Relaxed crystal structures

ZrNb3Mn8 (Cm), relaxed in r2SCAN:
{"group": "Cm", "cell": {"a": 8.692, "b": 5.145, "c": 8.127, "beta": 90.16}, "sites": [["Zr", "2a", 0, 0, 0], ["Nb", "2a", 0.0059, 0, 0.3694], ["Nb", "2a", 0.3159, 0, 0.8563], ["Nb", "2a", 0.3189, 0, 0.5029], ["Mn", "2a", 0.4863, 0, 0.1894], ["Mn", "2a", 0.6574, 0, 0.9322], ["Mn", "2a", 0.6615, 0, 0.4331], ["Mn", "2a", 0.8312, 0, 0.6805], ["Mn", "4b", 0.0702, 0.2478, 0.6799], ["Mn", "4b", 0.2493, 0.2474, 0.1843]]}

ZrNb3Mn8 (P3m1), no spin, relaxed in r2SCAN:
{"group": "P3m1", "cell": {"a": 4.805, "c": 7.908}, "sites": [["Zr", "1a", 0, 0, 0], ["Nb", "1a", 0, 0, 0.3787], ["Nb", "1b", "1/3", "2/3", 0.5003], ["Nb", "1b", "1/3", "2/3", 0.8743], ["Mn", "1c", "2/3", "1/3", 0.4408], ["Mn", "1c", "2/3", "1/3", 0.9386], ["Mn", "3d", 0.4954, 0.5046, 0.1921], ["Mn", "3d", 0.837, 0.163, 0.6857]]}

ZrNb3Mn8 (P-4m2), relaxed in r2SCAN:
{"group": "P-4m2", "cell": {"a": 5.055, "c": 7.081}, "sites": [["Zr", "1a", 0, 0, 0], ["Nb", "1c", 0.5, 0.5, 0.5], ["Nb", "2g", 0, 0.5, 0.259], ["Mn", "4j", 0.25, 0, 0.3754], ["Mn", "4k", 0.2499, 0.5, 0.8748]]}

ZrNb3Mn6Fe2 (P3m1), relaxed in r2SCAN:
{"group": "P3m1", "cell": {"a": 4.955, "c": 8.033}, "sites": [["Zr", "1b", "1/3", "2/3", 0.065], ["Nb", "1b", "1/3", "2/3", 0.439], ["Nb", "1c", "2/3", "1/3", 0.5663], ["Nb", "1c", "2/3", "1/3", 0.9298], ["Fe", "1a", 0, 0, 0.0002], ["Fe", "1a", 0, 0, 0.5001], ["Mn", "3d", 0.8308, 0.1692, 0.2543], ["Mn", "3d", 0.1687, 0.8313, 0.7467]]}

ZrNb3Mn4Si4 (Pm), relaxed in r2SCAN:
{"group": "Pm", "cell": {"a": 6.461, "b": 3.597, "c": 7.59, "beta": 89.53}, "sites": [["Zr", "1a", 0.031, 0, 0.672], ["Nb", "1b", 0.4646, 0.5, 0.1701], ["Nb", "1b", 0.9624, 0.5, 0.3199], ["Nb", "1a", 0.5322, 0, 0.8279], ["Mn", "1a", 0.1342, 0, 0.0607], ["Mn", "1b", 0.358, 0.5, 0.5574], ["Mn", "1b", 0.8624, 0.5, 0.9361], ["Mn", "1a", 0.6365, 0, 0.434], ["Si", "1a", 0.2606, 0, 0.362], ["Si", "1b", 0.2412, 0.5, 0.873], ["Si", "1b", 0.7277, 0.5, 0.629], ["Si", "1a", 0.7603, 0, 0.1268]]}

ZrNb3Mn4Sb4 (P-43m), relaxed in PBEsol:
{"group": "P-43m", "cell": {"a": 6.028}, "sites": [["Zr", "1a", 0, 0, 0], ["Nb", "3c", 0, 0.5, 0.5], ["Sb", "1b", 0.5, 0.5, 0.5], ["Sb", "3d", 0.5, 0, 0], ["Mn", "4e", 0.2558, 0.2558, 0.2558]]}

ZrNb3Fe4Sb4 (P-43m), relaxed in r2SCAN:
{"group": "P-43m", "cell": {"a": 5.981}, "sites": [["Zr", "1a", 0, 0, 0], ["Nb", "3c", 0, 0.5, 0.5], ["Sb", "1b", 0.5, 0.5, 0.5], ["Sb", "3d", 0.5, 0, 0], ["Fe", "4e", 0.2554, 0.2554, 0.2554]]}

ZrNb3Cr2Mn6 (Cm), relaxed in r2SCAN:
{"group": "Cm", "cell": {"a": 8.696, "b": 5.17, "c": 8.074, "beta": 90.17}, "sites": [["Zr", "2a", 0, 0, 0], ["Nb", "2a", 0.0076, 0, 0.3698], ["Nb", "2a", 0.3174, 0, 0.8555], ["Nb", "2a", 0.3208, 0, 0.504], ["Mn", "2a", 0.4877, 0, 0.1908], ["Cr", "2a", 0.6575, 0, 0.9329], ["Cr", "2a", 0.6644, 0, 0.4336], ["Mn", "2a", 0.8314, 0, 0.6813], ["Mn", "4b", 0.0715, 0.2482, 0.6788], ["Mn", "4b", 0.2493, 0.2476, 0.1852]]}

ZrNb3Mn6Si2 (P3m1), relaxed in r2SCAN:
{"group": "P3m1", "cell": {"a": 4.969, "c": 8.045}, "sites": [["Zr", "1b", "1/3", "2/3", 0.062], ["Nb", "1b", "1/3", "2/3", 0.4463], ["Nb", "1c", "2/3", "1/3", 0.5586], ["Nb", "1c", "2/3", "1/3", 0.939], ["Si", "1a", 0, 0, 0.0013], ["Si", "1a", 0, 0, 0.5009], ["Mn", "3d", 0.8314, 0.1686, 0.2536], ["Mn", "3d", 0.168, 0.832, 0.7491]]}

ZrNb3Fe6Ga2 (P3m1), relaxed in r2SCAN:
{"group": "P3m1", "cell": {"a": 4.909, "c": 8.162}, "sites": [["Zr", "1b", "1/3", "2/3", 0.063], ["Nb", "1b", "1/3", "2/3", 0.4382], ["Nb", "1c", "2/3", "1/3", 0.5559], ["Nb", "1c", "2/3", "1/3", 0.9245], ["Ga", "1a", 0, 0, -0.0033], ["Ga", "1a", 0, 0, 0.4959], ["Fe", "3d", 0.8281, 0.1719, 0.2481], ["Fe", "3d", 0.171, 0.829, 0.745]]}

ZrNb3Fe8 (P3m1), relaxed in r2SCAN:
{"group": "P3m1", "cell": {"a": 4.92, "c": 8.031}, "sites": [["Zr", "1b", "1/3", "2/3", 0.06], ["Nb", "1b", "1/3", "2/3", 0.4474], ["Nb", "1c", "2/3", "1/3", 0.5559], ["Nb", "1c", "2/3", "1/3", 0.9333], ["Fe", "1a", 0, 0, 0.9985], ["Fe", "1a", 0, 0, 0.4978], ["Fe", "3d", 0.8315, 0.1685, 0.2501], ["Fe", "3d", 0.1682, 0.8318, 0.747]]}

ZrNb3Fe8 (P3m1), relaxed in PBEsol:
{"group": "P3m1", "cell": {"a": 4.739, "c": 7.827}, "sites": [["Zr", "1b", "1/3", "2/3", 0.063], ["Nb", "1b", "1/3", "2/3", 0.4392], ["Nb", "1c", "2/3", "1/3", 0.5622], ["Nb", "1c", "2/3", "1/3", 0.9293], ["Fe", "1a", 0, 0, 0.9966], ["Fe", "1a", 0, 0, 0.5035], ["Fe", "3d", 0.8306, 0.1694, 0.2526], ["Fe", "3d", 0.169, 0.831, 0.7469]]}

ZrNb3Fe8 (P-4m2), relaxed in PBEsol:
{"group": "P-4m2", "cell": {"a": 4.765, "c": 6.735}, "sites": [["Zr", "1a", 0, 0, 0], ["Nb", "1c", 0.5, 0.5, 0.5], ["Nb", "2g", 0, 0.5, 0.2564], ["Fe", "4j", 0.2552, 0, 0.3792], ["Fe", "4k", 0.2527, 0.5, 0.8736]]}

ZrNb3Fe8 (P-4m2), relaxed in r2SCAN:
{"group": "P-4m2", "cell": {"a": 4.91, "c": 6.965}, "sites": [["Zr", "1a", 0, 0, 0], ["Nb", "1c", 0.5, 0.5, 0.5], ["Nb", "2g", 0, 0.5, 0.2632], ["Fe", "4j", 0.2508, 0, 0.3751], ["Fe", "4k", 0.2517, 0.5, 0.8745]]}

ZrNb3Fe8 (I-42d), relaxed in r2SCAN:
{"group": "I-42d", "cell": {"a": 6.952, "c": 13.884}, "sites": [["Zr", "4a", 0, 0, 0], ["Nb", "4b", 0, 0, 0.5], ["Nb", "8d", 0.2609, 0.25, 0.125], ["Fe", "16e", 0.1255, 0.1248, 0.3125], ["Fe", "16e", 0.1257, 0.8762, 0.1877]]}

ZrNb3Fe8 (P-3m1), relaxed in r2SCAN:
{"group": "P-3m1", "cell": {"a": 4.915, "c": 16.065}, "sites": [["Zr", "2c", 0, 0, 0.0977], ["Nb", "2c", 0, 0, 0.4045], ["Nb", "2d", "1/3", "2/3", 0.8372], ["Nb", "2d", "1/3", "2/3", 0.6538], ["Fe", "2d", "1/3", "2/3", 0.1255], ["Fe", "2d", "1/3", "2/3", 0.3774], ["Fe", "3e", 0.5, 0, 0], ["Fe", "3f", 0.5, 0, 0.5], ["Fe", "6i", 0.1653, 0.8347, 0.2524]]}
